Relaxed structures: amorphous Si53Al34Ca13 oxynitride with 40% N

A learned potential made each cell by melting and quenching, and DFT then relaxed it at 0 K.

A cell of the glass, with its volume free (Al14Ca6N24O35Si22), relaxed in r2SCAN+rVV10:
101
Lattice="10.5791 0 0 0 10.5791 0 0 0 10.5791" pbc="T T T"
O 1.978 0.476 0.032
O 0.323 4.83 0.025
O 1.159 8.698 0.028
N 4.904 0.44 0.164
Si 3.37 1.18 0.386
N 8.302 4.405 0.525
O 10.134 1.572 0.75
O 2.323 6.503 0.68
Si 2.57 8.124 0.678
Al 10.039 8.689 0.673
Ca 3.587 4.423 0.92
Si 9.629 5.326 0.886
Al 6.128 9.792 0.872
O 9.36 7.051 1.064
O 5.579 5.554 1.179
O 7.551 0.383 1.329
Al 6.658 4.129 1.377
O 6.332 8.244 1.737
O 3.697 2.134 1.796
Si 10.564 0.887 2.141
N 10.358 9.756 2.15
Si 6.004 6.74 2.256
N 2.618 8.737 2.28
O 1.984 4.064 2.386
O 10.019 5.287 2.5
O 1.551 0.727 2.764
N 6.382 2.95 2.847
Al 8.887 6.681 2.907
Si 1.323 9.651 2.925
Al 7.122 1.076 3
N 5.392 0.473 3.147
Si 4.807 2.073 3.07
N 7.271 5.916 3.099
O 4.637 6.85 3.132
Al 1.108 5.276 3.187
O 9.981 1.913 3.293
Si 3.333 7.723 3.513
N 2.12 6.651 3.903
Ca 1.676 2.611 4.039
O 9.824 7.555 3.988
Al 7.083 4.293 4.109
N 4.006 2.741 4.529
O 1.118 9.352 4.528
Al 5.343 9.873 4.525
O 3.915 8.766 4.647
N 8.089 0.758 4.682
Si 9.232 2.011 4.783
N 6.79 8.878 4.921
N 8.542 3.521 5.007
N 0.773 4.735 4.985
Si 10.551 8.331 5.166
N 5.889 4.642 5.4
Si 1.801 6.015 5.44
Si 7.968 9.832 5.54
Si 4.346 4.188 5.642
Al 9.732 4.707 5.824
O 10.443 1.904 5.917
Ca 6.355 6.844 5.867
N 5.116 0.533 5.999
Si 3.9 1.73 5.985
O 9.457 9.25 5.952
O 8.471 6.002 6.136
N 2.37 1.072 6.174
N 3.333 5.566 6.199
N 0.882 7.318 6.23
Ca 2.912 9.458 6.509
Ca 6.831 3.017 6.815
Si 1.066 1.648 7.025
N 4.198 3.106 7.042
O 7.427 10.009 7.307
Si 5.817 10.567 7.432
O 9.955 4.782 7.634
O 1.602 3.062 7.772
Si 8.557 5.726 7.784
Si 3.656 6.092 7.832
Si 1.13 7.715 7.854
O 4.805 9.414 7.922
O 2.765 7.459 8.004
O 1.119 9.307 8.005
O 5.129 6.725 8.15
O 0.375 1.051 8.363
O 5.996 1.304 8.401
Si 3.123 3.345 8.38
N 7.468 4.58 8.36
O 8.375 7.253 8.37
Al 8.126 8.914 8.822
N 2.99 4.97 8.965
O 0.456 6.826 8.968
Al 5.094 8.217 9.174
Ca 10.419 3.087 9.282
O 8.37 2.161 9.443
Al 0.75 10.257 9.469
N 3.627 2.362 9.677
Si 7.578 3.643 9.717
Si 5.313 1.828 9.819
Al 1.546 5.816 9.84
O 6.615 8.972 9.793
N 9.393 9.787 9.882
N 6.132 3.136 10.453
O 3.944 8.348 10.462
Al 8.705 0.818 10.575

A cell of the glass, with its volume free (Al14Ca5N24O36Si23), relaxed in r2SCAN+rVV10:
102
Lattice="10.7868 0 0 0 10.7868 0 0 0 10.7868" pbc="T T T"
Ca 5.803 0.41 0.09
Al 6.475 4.464 0.195
Si 5.993 7.921 0.298
N 9.679 2.093 0.475
N 8.324 4.244 0.54
Ca 8.72 6.607 0.743
O 0.62 7.68 0.822
O 4.595 8.299 0.994
Al 0.249 9.429 0.998
O 3.994 1.571 1.18
O 1.643 5.234 1.327
O 1.958 9.908 1.327
O 5.573 3.668 1.423
O 7.241 8.27 1.35
N 9.325 9.998 1.388
Si 8.696 2.932 1.603
Si 0.984 6.58 1.971
O 7.559 1.933 2.144
Si 4.514 2.756 2.225
Si 8.018 9.44 2.236
O 10.254 6.205 2.48
O 1.176 1.388 2.598
O 6.703 10.455 2.559
Si 1.784 10.683 2.735
N 9.615 3.535 2.895
O 3.35 3.613 2.913
O 4.814 6.011 3.037
O 2.23 6.856 2.967
Si 6.762 1.137 3.323
Al 3.212 5.301 3.291
Ca 4.206 8.383 3.275
O 5.306 1.84 3.357
Al 10.758 2.239 3.38
N 7.818 5.836 3.414
O 0.685 9.686 3.419
Si 9.386 5.133 3.452
O 8.384 8.761 3.623
O 3.145 10.752 3.643
Si 6.133 5.708 3.96
Al 7.848 7.406 4.484
O 5.883 4.314 4.717
O 6.148 7.157 4.826
N 7.419 1.266 4.893
N 10.267 5.16 4.908
O 2.574 5.216 5.006
N 10.34 1.953 5.128
Al 0.479 9.412 5.141
Si 3.17 0.449 5.273
O 3.472 7.78 5.296
Al 6.846 3.153 5.546
N 0.775 7.591 5.492
O 2.604 2.066 5.633
Si 9.009 0.916 5.71
Si 2.284 6.81 5.686
N 9.652 10.122 5.75
O 1.654 10.663 5.74
Si 10.023 3.657 5.778
N 4.568 10.695 5.907
Si 10.324 6.552 5.956
N 8.791 7.497 6.045
N 8.419 3.719 6.227
Al 2.511 3.802 6.261
Al 6.146 0.571 6.398
Al 0.97 1.535 6.456
Si 8.635 9.19 6.73
N 0.67 3.528 6.82
Ca 4.976 8.49 6.779
N 7.058 9.838 7.031
N 6.155 2.359 7.127
O 2.301 6.254 7.227
O 8.742 1.257 7.265
N 10.164 6.048 7.596
Al 7.948 2.75 7.73
N 3.698 4.013 7.667
Si 8.776 6.988 7.778
O 0.737 0.89 8.022
O 7.428 6.232 8.143
Al 10.686 4.45 8.224
Si 3.438 5.622 8.231
Si 5.044 3.037 8.332
N 4.718 6.685 8.374
N 8.894 8.567 8.385
O 9.148 3.474 8.794
O 2.27 9.549 8.905
Al 7.479 9.658 8.86
Si 6.069 5.898 8.98
Si 1.349 0.02 9.214
N 6.039 4.186 9.195
N 4.621 1.774 9.387
O 2.559 5.778 9.683
O 7.835 0.285 9.848
O 6.152 9.009 9.848
N 0.253 4.397 10.018
O 2.055 1.095 10.215
O 0.054 10.308 10.176
Ca 2.851 8.082 10.316
Si 3.358 1.97 10.448
Si 9.623 3.519 10.351
Si 1.792 4.653 10.602
N 6.415 6.338 10.647
Al 9.343 0.377 10.737
O 2.85 3.48 10.715

A cell of the glass, with its volume free (Al15Ca5N23O35Si21), relaxed in r2SCAN+rVV10:
99
Lattice="10.4644 0 0 0 10.4644 0 0 0 10.4644" pbc="T T T"
Ca 7.301 3.534 0.135
Al 3.69 0.196 0.166
O 8.276 5.687 0.215
N 4.071 2.006 0.414
Ca 3.67 6.428 0.446
N 8.866 9.864 0.933
Si 9.067 1.06 1.246
N 0.028 4.492 1.227
Si 0.709 6.096 1.225
O 9.872 7.002 1.66
O 7.635 1.678 1.882
O 4.595 4.665 1.853
O 3.597 10.141 1.864
Al 4.191 2.894 2.038
Al 8.675 5.593 2.019
Al 9.806 8.761 2.105
N 7.249 4.353 2.265
N 1.128 8.792 2.386
O 10.154 1.21 2.46
Al 5.979 5.672 2.503
N 1.868 5.931 2.496
Ca 5.98 10.437 2.531
O 7.352 6.854 2.65
O 2.678 3.443 2.841
Al 1.006 4.129 2.843
Si 2.322 9.839 2.837
Si 7.132 2.885 3.037
N 5.527 2.303 3.236
Al 3.478 5.187 3.209
N 4.606 6.737 3.217
O 8.793 8.836 3.531
O 9.589 5.21 3.573
Al 1.729 7.485 3.555
N 1.769 0.593 3.988
Si 0.236 1.415 4.008
Si 7.599 7.85 3.958
N 3.071 8.828 4.177
N 0.41 3.115 4.291
N 8.166 2.892 4.4
Si 4.64 7.951 4.403
N 6.181 8.774 4.355
Si 9.433 4.036 4.675
O 3.915 4.656 4.826
O 4.264 0.464 4.91
Al 5.342 1.779 4.976
O 1.357 6.683 5.038
Si 2.827 10.295 5.148
N 9.699 0.842 5.303
O 7.93 7.032 5.292
N 6.78 0.889 5.608
Si 8.215 1.738 5.683
Ca 2.382 2.873 5.74
O 6.507 4.394 5.997
O 4.434 7.637 5.997
Al 6.802 9.59 6.012
Si 4.871 4.441 6.105
O 0.48 8.881 6.052
O 4.643 2.781 6.287
N 9.183 4.607 6.303
Si 1.066 7.383 6.438
Si 9.9 10.044 6.434
O 2.396 0.133 6.638
Al 8.623 6.424 6.714
O 8.462 9.356 6.657
O 1.451 4.271 6.977
N 8.201 2.42 7.323
Si 7.533 4.091 7.301
Si 0.063 4.816 7.431
N 4.381 5.438 7.36
Si 3.839 7.054 7.396
N 10.352 6.591 7.454
O 5.857 9.508 7.514
N 2.233 7.539 7.656
O 0.028 0.489 7.834
Ca 5.815 1.341 7.958
N 7.609 5.691 8.06
Al 1.89 0.517 8.247
O 2.907 2.01 8.375
Al 9.089 1.425 8.613
O 6.25 3.525 8.553
O 4.575 7.666 8.796
O 10.159 4.215 8.929
Al 5.03 4.765 8.883
Al 0.786 7.502 8.921
O 7.992 0.13 9.042
Si 5.745 8.819 8.979
O 9.935 8.564 9.331
Si 7.312 6.372 9.588
N 7.209 8.107 9.593
O 3.534 4.368 9.72
O 2.34 10.139 9.673
Si 3.028 2.819 9.801
Si 8.543 9.246 9.814
O 5.216 9.952 10.035
O 5.826 5.765 10.125
Si 0.043 3.452 10.335
O 1.403 6.629 10.322
N 9.369 2.14 10.354
O 1.501 2.776 10.351

A cell of the glass, with its volume free (Al13Ca6N23O35Si22), relaxed in r2SCAN+rVV10:
99
Lattice="10.8391 0 0 0 10.8391 0 0 0 10.8391" pbc="T T T"
N 6.307 2.597 0.054
N 4.644 6.101 0.086
Si 0.184 0.314 0.162
Al 4.701 1.654 0.219
O 9.442 6.281 0.297
Al 4.818 4.257 0.394
Ca 0.34 7.941 0.383
O 4.486 10.767 0.36
Si 1.869 2.809 0.457
O 1.549 6.244 0.639
Ca 7.74 0.075 0.839
O 9.843 1.239 0.825
O 3.328 8.558 0.897
N 3.507 2.827 1.06
O 0.741 10.007 1.137
Al 4.635 7.421 1.356
Si 7.084 3.173 1.526
O 6.178 8.33 1.497
N 8.67 3.94 1.581
N 0.893 3.329 1.735
Al 10.024 2.684 1.84
Si 9.143 5.572 1.8
O 5.942 4.312 1.888
Al 1.206 5.154 1.885
N 8.758 9.142 2.124
O 7.868 6.464 2.327
Si 7.49 8.092 2.395
N 7.234 1.778 2.49
O 2.732 4.879 2.831
N 10.496 5.796 2.841
Al 2.744 2.933 3.026
O 4.408 6.907 2.977
Ca 1.96 9.854 3.053
O 9.747 1.837 3.458
N 1.812 1.397 3.581
Ca 6.237 5.673 3.747
Al 9.303 9.689 3.724
Si 3.182 6.194 3.782
Si 8.095 1.573 3.87
N 1.828 7.198 3.977
O 6.991 8.064 4.007
O 4.092 3.104 4.19
Si 0.526 6.156 4.275
Si 0.365 1.284 4.354
O 7.996 10.771 4.431
N 10.775 10.435 4.566
O 1.233 4.656 4.839
N 4.099 5.676 5.19
O 9.208 8.649 5.3
Si 4.525 4.014 5.41
N 7.786 2.01 5.476
O 6.204 4.142 5.49
Si 7.667 7.939 5.491
O 8.004 6.343 5.608
O 10.767 2.027 5.735
N 10.723 6.298 5.962
Si 7.665 0.415 6.107
Si 10.276 9.839 6.113
Si 7.325 3.351 6.389
Si 1.117 5.018 6.425
N 8.862 4.09 6.529
Si 9.173 5.751 6.612
O 6.766 8.461 6.637
Al 3.73 6.65 6.731
O 6.275 0.336 6.821
Si 10.128 2.941 6.923
O 4.139 3.431 6.853
O 3.225 8.369 6.943
N 9.045 10.665 7.012
N 0.583 9.144 7.106
O 2.261 5.833 7.2
N 0.51 3.955 7.482
Al 0.07 7.402 7.565
Ca 5.187 9.539 7.62
O 6.795 3.022 7.866
Si 2.04 8.849 7.992
O 2.422 2.107 8.137
N 9.399 6.564 8.101
O 4.719 6.521 8.157
Si 3.938 2.868 8.333
N 10.044 2.001 8.369
Si 9.278 0.521 8.612
Al 0.859 2.751 8.838
O 1.317 7.617 8.878
N 4.625 1.462 9.09
Al 6.519 1.898 9.144
N 2.859 9.829 9.146
Al 2.827 0.781 9.25
O 7.788 0.645 9.334
O 4.14 4.019 9.439
Ca 2.544 5.738 9.607
Al 8.589 6.334 9.641
O 6.953 6.585 9.6
Si 5.379 6.832 9.597
O 10.189 10.455 9.702
O 5.111 8.523 9.775
O 1.498 3.826 10.061
N 1.456 1.33 10.43
Si 3.9 9.419 10.501

A cell of the glass, with its volume free (Al14Ca5N24O36Si23), relaxed in r2SCAN+rVV10:
102
Lattice="10.7438 0 0 0 10.7438 0 0 0 10.7438" pbc="T T T"
Ca 4.168 0.255 0.182
Si 1.199 1.446 0.229
Al 9.297 2.731 0.319
O 0.213 5.62 0.262
O 6.363 7.768 0.276
O 8.95 9.149 0.285
O 7.964 1.491 0.393
O 3.769 8.387 0.598
Ca 1.404 9.039 0.588
Al 7.734 10.412 0.754
Al 1.503 4.405 0.874
O 10.499 1.629 0.979
Si 9.288 5.687 0.958
O 2.052 0.403 1.144
O 8.855 4.17 1.154
O 2.847 5.355 1.312
Si 4.429 5.377 1.305
Si 5.147 8.067 1.392
O 5.207 4.019 1.596
Al 9.375 8.502 1.992
O 5.13 1.251 2.158
N 5.031 6.653 2.301
N 8.963 6.695 2.264
O 0.813 3.989 2.424
N 0.315 8.804 2.521
N 5.53 9.361 2.467
N 8.259 9.906 2.503
Al 4.967 2.907 2.866
Ca 10.73 0.555 3.027
Si 5.014 0.065 3.267
Si 7.023 9.277 3.425
N 3.207 2.98 3.509
Si 1.845 4.061 3.648
O 2.456 5.547 3.914
Si 5.513 6.82 3.907
Si 8.583 6.604 3.954
O 9.075 2.196 4.09
N 7.035 7.663 4.086
Si 0.327 8.361 4.143
N 6.379 2.839 4.154
N 3.725 0.149 4.278
N 6.535 0.048 4.358
Si 2.907 1.593 4.457
Si 7.571 1.673 4.461
O 1.308 1.469 4.597
O 5.529 5.345 4.561
N 8.232 5.038 4.661
O 4.248 7.502 4.741
N 9.82 7.408 4.781
O 0.262 9.886 4.848
O 1.775 7.917 4.855
Al 9.595 3.776 5.028
O 0.697 3.873 4.956
Si 6.688 4.322 5.024
Si 2.798 6.675 4.979
O 3.041 2.349 6.011
Ca 3.831 9.355 6.126
Si 6.396 0.248 6.155
N 7.773 1.264 6.178
Al 1.204 2.563 6.18
O 2.879 6.083 6.444
Si 0.51 10.35 6.37
O 5.117 1.038 6.674
O 0.042 1.207 6.671
N 6.272 3.805 6.665
Al 4.594 2.701 6.767
N 9.391 3.523 6.883
O 6.382 9.608 6.942
Ca 9.501 7.466 7.061
O 9.865 9.747 7.078
N 1.963 10.159 7.087
Al 9.202 0.612 7.204
Al 7.777 2.792 7.421
N 1.398 3.602 7.796
Al 2.655 5.167 7.867
N 4.101 3.895 8.225
Si 10.444 3.935 8.159
O 10.499 5.605 8.325
Si 5.825 4.17 8.383
O 8.456 1.115 8.634
Si 2.154 10.698 8.645
N 5.081 7.892 8.738
O 7.974 8.293 8.709
Al 6.406 9.179 8.687
O 6.557 5.562 8.838
O 3.262 1.176 8.851
N 6.644 2.797 8.984
Al 2.677 2.852 9.015
N 2.264 6.396 9.212
O 9.88 3.287 9.522
Si 0.609 6.453 9.494
N 10.688 7.976 9.491
O 2.796 9.466 9.469
O 0.897 0.537 9.562
Si 7.181 1.352 9.646
Al 3.451 7.806 9.565
Si 5.862 6.762 9.726
Si 9.068 7.988 9.875
N 6.459 10.572 10.006
O 8.635 6.501 10.434
O 4.765 5.859 10.517
N 1.954 2.923 10.659

A cell of the glass, with its volume free (Al15Ca5N23O35Si21), relaxed in r2SCAN+rVV10:
99
Lattice="10.7171 0 0 0 10.7171 0 0 0 10.7171" pbc="T T T"
N 1.302 6.276 0.031
Si 10.397 6.642 0.125
O 3.113 9.257 0.178
N 6.776 6.648 0.359
Si 6.986 4.953 0.646
Al 6.819 1.287 0.663
N 6.903 10.213 0.823
Al 9.836 2.252 0.934
O 5.202 1.759 1.043
Al 5.103 7.532 0.973
Si 4.023 4.655 1.121
Si 3.627 1.792 1.333
O 5.638 4.28 1.335
O 0.158 0.97 1.44
O 10.228 3.854 1.38
N 3.893 6.28 1.514
Al 2.099 6.747 1.579
O 8.169 1.91 1.76
N 9.827 6.588 1.785
Si 3.386 9.536 1.781
Al 8.042 6.967 1.859
N 2.931 0.449 2.134
N 3.277 3.408 2.067
N 7.803 5.013 2.208
N 4.965 8.952 2.231
Si 9.575 4.954 2.329
Si 6.623 9.588 2.321
O 2.361 8.364 2.41
Al 1.235 0.88 2.818
O 1.462 5.476 2.831
O 7.344 8.186 2.806
Al 6.377 4.078 3.071
Si 2.174 3.906 3.274
Si 7.864 1.506 3.43
O 7.317 10.653 3.441
N 1.175 2.56 3.66
O 5.254 5.132 3.832
N 6.522 2.448 3.856
O 9.874 4.418 3.857
Ca 4.284 7.385 3.949
O 0.902 10.21 3.851
N 9.196 1.799 4.499
Si 10.448 2.974 4.484
Al 1.31 6.011 4.592
Si 1.91 9.304 4.725
O 3.536 9.52 4.739
N 2.642 4.664 4.774
O 1.769 7.68 4.875
Si 4.331 4.82 5.157
Si 6.038 2.315 5.543
O 4.651 3.251 5.558
O 10.66 6.061 5.703
Ca 9.593 10.39 5.92
N 4.506 6.189 6.017
Al 4.517 10.06 6.131
N 0.027 3.354 6.189
O 1.256 9.81 6.214
N 5.752 0.806 6.337
O 7.137 3.199 6.318
Ca 2.629 2.827 6.511
Al 8.781 2.785 6.485
N 3.348 0.506 6.943
Si 10.488 4.948 6.879
O 4.598 8.599 7.217
Ca 1.075 7.689 7.313
N 9.241 1.367 7.465
Si 4.528 6.907 7.48
Si 1.972 10.561 7.512
O 9.088 4.397 7.636
O 9.857 8.833 7.608
Si 4.755 1.102 7.836
O 0.598 5.689 8.048
O 1.071 0.919 8.269
Al 0.263 2.463 8.303
O 5.971 6.5 8.298
N 4.39 2.613 8.358
N 3.201 6.851 8.564
O 2.094 9.378 8.604
N 1.76 3.564 8.693
O 5.03 10.618 8.945
Si 8.841 1.172 9.054
N 7.591 8.684 9.122
Si 9.255 8.959 9.091
Al 2.022 5.476 9.22
Al 3.576 8.609 9.245
Si 3.184 2.981 9.413
Al 8.916 4.192 9.41
Si 6.59 7.399 9.466
O 7.294 1.103 9.619
O 9.537 10.506 9.651
N 9.709 2.494 9.792
Al 6.462 10.025 9.785
O 9.336 5.736 10.011
O 5.243 8.29 10.035
O 7.372 3.962 10.194
O 10.145 8.177 10.234
O 3.609 4.385 10.283
Ca 1.154 10.554 10.453
O 2.835 1.838 10.592
